Relaxed surfaces of CaZnTeS (P3m1)

Miller indices refer to the conventional cell with roughly a = 4.4 Å, c = 7.2 Å. A slab's termination, or an adsorbate's site, needn't be the most stable one. Unless it was free, the lattice is the bulk crystal's, which may come from another functional.

A (0001) slab (2 Ca, 2 S, 2 Te and 2 Zn atoms), relaxed in r2SCAN with the first 4 atoms held:
8
Lattice="4.5521 0 0 -2.2761 3.9423 0 0 0 25.0882" pbc="T T F"
Zn 0 2.628 10.144
Te 0 0 10.941
Ca 0 0 14.147
S 0 2.628 14.456
S 0 2.628 7.652
Ca 0 0 7.896
Zn 0 2.628 16.861
Te 0 0 17.525

A (10-13) slab (14 Ca, 14 S, 14 Te and 14 Zn atoms), relaxed in r2SCAN with the first 22 atoms held:
56
Lattice="9.1043 0 0 2.2761 13.5619 0 0 0 28.5252" pbc="T T F"
S 4.552 5.821 12.281
S 9.104 5.821 12.281
Zn 2.276 10.397 12.379
Zn 6.828 10.397 12.379
Te 4.552 11.933 12.431
Te 9.104 11.933 12.431
Ca 4.552 3.378 13.298
Ca 9.104 3.378 13.298
S 2.276 2.383 14.211
S 6.828 2.383 14.211
Zn 4.552 6.959 14.309
Zn 9.104 6.959 14.309
Te 2.276 8.495 14.361
Te 6.828 8.495 14.361
Ca 4.552 13.502 15.227
Ca 9.104 13.502 15.227
S 2.276 12.507 16.14
S 6.828 12.507 16.14
Zn 2.276 3.521 16.238
Zn 6.828 3.521 16.238
Te 4.552 5.057 16.29
Te 9.104 5.057 16.29
Ca 9.109 0.504 7.897
S 4.51 12.781 8.263
S 9.154 12.784 8.263
Te 2.272 4.909 8.621
Te 6.826 4.917 8.63
Zn 4.549 3.823 9.364
Zn 9.101 3.98 9.498
Ca 4.546 10.525 9.625
Ca 9.113 10.527 9.623
Zn 2.364 0.209 10.312
Zn 6.742 0.212 10.311
S 2.276 9.275 10.291
S 6.83 9.287 10.286
Te 4.552 1.617 10.741
Te 9.105 1.619 10.725
Ca 2.28 6.732 11.186
Ca 6.824 6.746 11.194
Ca 2.164 10.012 17.144
Ca 6.954 10.017 17.139
Zn 4.576 0.217 18.064
Zn 9.089 0.206 18.116
Te 2.302 1.696 18.202
Te 6.814 1.723 18.203
S 4.56 9.449 18.16
S 9.11 8.998 18.465
Ca 4.553 6.934 19.118
Ca 9.101 6.145 19.293
Ca 4.546 3.701 19.562
Zn 4.564 11.184 19.607
Zn 9.11 10.903 19.687
S 2.53 5.472 19.906
S 6.57 5.468 19.91
Te 6.887 12.21 20.249
Te 2.238 12.203 20.263
